Relaxed structures: I-42d ZnGeP2(110) on F-43m DyNiSb(110)

2 cells of ZnGeP2(110) on 3 of DyNiSb(110), with [1-10] along [1-1-2]; the film is strained by +2.1% and +0.3% in the plane and −0.7% along its normal. The learned potential PET-MAD placed the film on the substrate, for up to three pairs of terminations. DFT then relaxed up to 6 Å on each side of the interface, with the rest of the substrate held and the rest of the film rigid, and the same atoms of each slab alone.

The interface (30 Dy, 24 Ge, 30 Ni, 48 P, 30 Sb and 24 Zn atoms), relaxed in r2SCAN+rVV10:
186
Lattice="4.4503 6.2937 0 -8.9006 6.2937 0 0 0 57.6" pbc="T T F"
Sb -6.675 6.357 6.994
Sb -2.225 6.357 6.994
Sb 2.225 6.357 6.994
Dy -2.228 3.194 7.053
Dy 2.222 3.194 7.053
Dy -2.228 9.488 7.053
Ni -0.004 1.507 7.246
Ni -4.454 7.801 7.246
Ni -0.003 7.801 7.246
Sb -4.452 3.159 9.285
Sb -0.002 3.159 9.285
Ni -2.225 4.696 9.303
Ni 2.225 4.696 9.303
Dy -4.45 6.29 9.309
Dy 0 6.29 9.309
Sb -4.452 9.453 9.285
Ni -2.225 10.99 9.303
Dy -4.45 12.584 9.309
Ni 0 1.573 11.539
Dy -2.225 3.147 11.539
Dy 2.225 3.147 11.539
Sb -6.675 6.294 11.539
Sb -2.225 6.294 11.539
Sb 2.225 6.294 11.539
Ni -4.45 7.867 11.539
Ni 0 7.867 11.539
Dy -2.225 9.441 11.539
Dy 0 0 13.764
Sb -4.45 3.147 13.764
Sb 0 3.147 13.764
Ni -6.675 4.72 13.764
Ni -2.225 4.72 13.764
Ni 2.225 4.72 13.764
Dy -4.45 6.294 13.764
Dy 0 6.294 13.764
Sb -4.45 9.441 13.764
Ni 0 1.573 15.989
Dy -2.225 3.147 15.989
Dy 2.225 3.147 15.989
Sb -6.675 6.294 15.989
Sb -2.225 6.294 15.989
Sb 2.225 6.294 15.989
Ni -4.45 7.867 15.989
Ni 0 7.867 15.989
Dy -2.225 9.441 15.989
Dy 0 0 18.214
Sb -4.45 3.147 18.214
Sb 0 3.147 18.214
Ni -6.675 4.72 18.214
Ni -2.225 4.72 18.214
Ni 2.225 4.72 18.214
Dy -4.45 6.294 18.214
Dy 0 6.294 18.214
Sb -4.45 9.441 18.214
Ni 0 1.573 20.439
Dy -2.225 3.147 20.439
Dy 2.225 3.147 20.439
Sb -6.675 6.294 20.439
Sb -2.225 6.294 20.439
Sb 2.225 6.294 20.439
Ni -4.45 7.867 20.439
Ni 0 7.867 20.439
Dy -2.225 9.441 20.439
Sb -0.012 3.157 22.632
Ni 2.215 4.742 22.629
Sb -4.454 9.435 22.637
Dy -0.003 0.006 22.682
Ni -2.24 4.725 22.654
Dy -4.461 6.288 22.678
Dy -0.03 6.299 22.656
Sb -0.019 9.439 22.657
Ni -2.235 11.018 22.652
Dy 2.217 3.149 24.809
Ni -0.008 1.628 24.857
Dy -2.221 3.134 24.852
Sb -6.676 6.303 24.949
Sb -2.231 6.289 24.939
Sb 2.132 6.304 24.876
Ni -4.458 7.832 24.885
Ni -0.04 7.879 24.899
Dy -2.286 9.447 24.876
Sb -4.473 3.331 26.912
Dy -0.148 0.104 27.039
Sb 0.06 3.281 27.047
Sb -4.543 9.489 26.99
Ni -2.133 4.65 27.077
Ni 2.111 4.791 27.055
Ni -2.387 11.073 27.108
Dy -4.424 6.447 27.334
Dy -0.047 6.468 27.267
P -2.047 7.711 29.118
P 0.707 1.758 29.187
P 2.885 5.011 29.177
Ge -7.692 5.518 29.222
Zn -6.023 8.951 29.348
Ge -1.848 5.424 29.402
P -4.081 4.853 29.595
Zn 0.03 8.795 29.599
Zn -0.501 2.448 31.114
Ge 1.677 5.668 31.105
P -0.504 4.788 31.205
P 1.64 8.018 31.152
Zn -2.685 8.776 31.207
P -4.958 8.05 31.273
P -2.736 11.162 31.358
Ge -5.025 5.725 31.473
P 0.571 1.73 33.128
P 2.733 4.894 33.077
Zn -1.593 5.655 33.108
P -1.601 8.021 33.148
Ge -6.118 8.85 33.139
Ge 0.603 8.817 33.127
P -3.81 4.865 33.229
Zn -3.964 11.969 33.19
Ge -0.536 2.522 35.046
Zn -4.991 5.667 35.046
Zn 1.685 5.667 35.046
P -4.973 8.036 35.032
P 1.703 8.036 35.032
Ge -2.762 8.815 35.046
P -0.544 4.864 35.059
P -2.769 11.157 35.059
P 0.57 1.716 36.94
P -1.656 8.009 36.94
P -3.862 4.89 36.968
P 2.814 4.89 36.968
Ge -1.65 5.667 36.952
Zn -6.103 8.815 36.952
Zn 0.573 8.815 36.952
Ge -3.875 11.961 36.952
P -0.522 4.889 38.846
P -2.747 11.183 38.846
Zn -0.54 2.521 38.861
Ge -4.987 5.668 38.861
Ge 1.689 5.668 38.861
P -4.995 8.011 38.873
P 1.681 8.011 38.873
Zn -2.766 8.814 38.861
P 0.589 1.743 40.782
P -3.881 4.863 40.754
P 2.795 4.863 40.754
Zn -1.653 5.668 40.767
P -1.636 8.037 40.782
Ge -6.1 8.814 40.767
Ge 0.575 8.814 40.767
Zn -3.878 11.962 40.767
Ge -0.536 2.522 42.675
P -0.544 4.864 42.688
Zn -4.991 5.667 42.675
Zn 1.685 5.667 42.675
P -4.973 8.036 42.661
P 1.703 8.036 42.661
Ge -2.762 8.815 42.675
P -2.769 11.157 42.688
P 0.57 1.716 44.569
P -3.862 4.89 44.597
P 2.814 4.89 44.597
Ge -1.65 5.667 44.581
P -1.656 8.009 44.569
Zn -6.103 8.815 44.581
Zn 0.573 8.815 44.581
Ge -3.875 11.961 44.581
Zn -0.555 2.516 46.476
P -0.527 4.895 46.491
Ge -4.983 5.679 46.483
Ge 1.692 5.679 46.483
P -5.014 8.024 46.497
P 1.661 8.024 46.497
Zn -2.78 8.81 46.476
P -2.752 11.189 46.491
P 0.573 1.711 48.424
P -3.863 4.874 48.371
P 2.812 4.874 48.371
P -1.652 8.005 48.424
Ge -6.132 8.823 48.417
Ge 0.543 8.823 48.417
Zn -1.614 5.631 48.5
Zn -3.839 11.925 48.5
Ge -0.811 2.827 49.891
Zn -5.33 5.806 49.918
Zn 1.345 5.806 49.918
Ge -3.037 9.121 49.891
P -5.071 8.136 50.378
P 1.604 8.136 50.378
P -0.673 4.919 50.607
P -2.898 11.212 50.607

The strained slab of I-42d ZnGeP2(110) alone (24 Ge, 48 P and 24 Zn atoms), relaxed in r2SCAN+rVV10:
96
Lattice="4.4503 6.2937 0 -8.9006 6.2937 0 0 0 35.84" pbc="T T F"
P 0.336 1.79 7.127
P -1.889 8.084 7.127
P -4.055 5.005 7.354
P 2.619 5.005 7.354
Zn -6.552 8.984 7.834
Zn 0.123 8.984 7.834
Ge -2.022 5.998 7.862
Ge -4.247 12.292 7.862
Zn -0.613 2.475 9.238
Zn -2.839 8.769 9.238
P -0.637 4.854 9.299
Ge -5.118 5.686 9.313
Ge 1.557 5.686 9.313
P -2.861 11.148 9.299
P -5.084 8.029 9.361
P 1.591 8.029 9.361
P 0.486 1.755 11.239
P -4.006 4.885 11.231
P 2.669 4.885 11.231
P -1.739 8.049 11.239
Zn -1.777 5.668 11.253
Ge -6.2 8.835 11.257
Ge 0.475 8.835 11.257
Zn -4.003 11.962 11.253
P -5.078 8.042 13.138
P 1.598 8.042 13.138
Ge -0.641 2.528 13.152
P -0.649 4.87 13.165
Zn -5.096 5.674 13.153
Zn 1.58 5.674 13.153
Ge -2.867 8.822 13.152
P -2.874 11.164 13.165
P 0.465 1.722 15.046
P -1.76 8.016 15.046
P -3.967 4.896 15.074
P 2.709 4.896 15.074
Ge -1.755 5.674 15.059
Zn -6.208 8.821 15.058
Zn 0.468 8.821 15.058
Ge -3.98 11.967 15.059
Zn -0.645 2.527 16.967
P -0.627 4.895 16.953
Ge -5.092 5.675 16.967
Ge 1.584 5.675 16.967
P -5.1 8.017 16.98
P 1.576 8.017 16.98
Zn -2.871 8.821 16.967
P -2.852 11.189 16.953
P 0.484 1.749 18.889
P -3.986 4.869 18.861
P 2.69 4.869 18.861
Zn -1.758 5.674 18.873
P -1.741 8.043 18.889
Ge -6.205 8.82 18.873
Ge 0.47 8.82 18.873
Zn -3.983 11.968 18.873
Ge -0.641 2.528 20.782
P -0.649 4.87 20.794
Zn -5.096 5.674 20.782
Zn 1.58 5.674 20.782
P -5.078 8.042 20.767
P 1.598 8.042 20.767
Ge -2.867 8.822 20.782
P -2.874 11.164 20.794
P 0.465 1.722 22.675
P -3.967 4.896 22.703
P 2.709 4.896 22.703
Ge -1.755 5.674 22.688
P -1.76 8.016 22.675
Zn -6.208 8.821 22.688
Zn 0.468 8.821 22.688
Ge -3.98 11.967 22.688
Zn -0.66 2.523 24.583
P -0.632 4.902 24.598
Ge -5.088 5.686 24.589
Ge 1.587 5.686 24.589
P -5.119 8.031 24.604
P 1.556 8.031 24.604
Zn -2.885 8.816 24.583
P -2.857 11.195 24.598
P 0.468 1.718 26.531
P -3.968 4.88 26.477
P 2.708 4.88 26.477
P -1.757 8.011 26.531
Ge -6.237 8.829 26.523
Ge 0.438 8.829 26.523
Zn -1.719 5.638 26.606
Zn -3.944 11.932 26.606
Ge -0.916 2.834 27.998
Zn -5.435 5.812 28.024
Zn 1.24 5.812 28.024
Ge -3.142 9.127 27.998
P -5.176 8.142 28.485
P 1.499 8.142 28.485
P -0.778 4.925 28.714
P -3.003 11.219 28.714
